Relaxed crystal structures

KCaSb (P63/mmc), relaxed in r2SCAN:
{"group": "P6_3/mmc", "cell": {"a": 5.62, "c": 7.02}, "sites": [["K", "2a", 0, 0, 0], ["Ca", "2c", "1/3", "2/3", 0.25], ["Sb", "2d", "1/3", "2/3", 0.75]]}

KSrSb (Pnma), relaxed in r2SCAN+rVV10:
{"group": "Pnma", "cell": {"a": 8.869, "b": 5.449, "c": 9.744}, "sites": [["K", "4c", 0.0133, 0.25, 0.6783], ["Sr", "4c", 0.1545, 0.25, 0.0819], ["Sb", "4c", 0.7796, 0.25, 0.1]]}

KSrSb (P-62m), relaxed in r2SCAN:
{"group": "P-62m", "cell": {"a": 8.786, "c": 5.309}, "sites": [["K", "3g", 0.5803, 0, 0.5], ["Sr", "3f", 0.2678, 0, 0], ["Sb", "1b", 0, 0, 0.5], ["Sb", "2c", "1/3", "2/3", 0]]}

CsRbBa2Sb2 (Pmn21), relaxed in r2SCAN+rVV10:
{"group": "Pmn2_1", "cell": {"a": 5.804, "b": 9.351, "c": 10.16}, "sites": [["Cs", "2a", 0, 0.7553, 0.677], ["Rb", "2a", 0, 0.2617, 0.812], ["Ba", "2a", 0, 0.9104, 0.0796], ["Ba", "2a", 0, 0.4059, 0.4077], ["Sb", "2a", 0, 0.5394, 0.0889], ["Sb", "2a", 0, 0.0332, 0.3986]]}

KBaSb (Pnma), relaxed in r2SCAN+rVV10:
{"group": "Pnma", "cell": {"a": 8.772, "b": 5.192, "c": 10.616}, "sites": [["Ba", "4c", 0.0476, 0.25, 0.6744], ["K", "4c", 0.1329, 0.25, 0.059], ["Sb", "4c", 0.7311, 0.25, 0.1266]]}
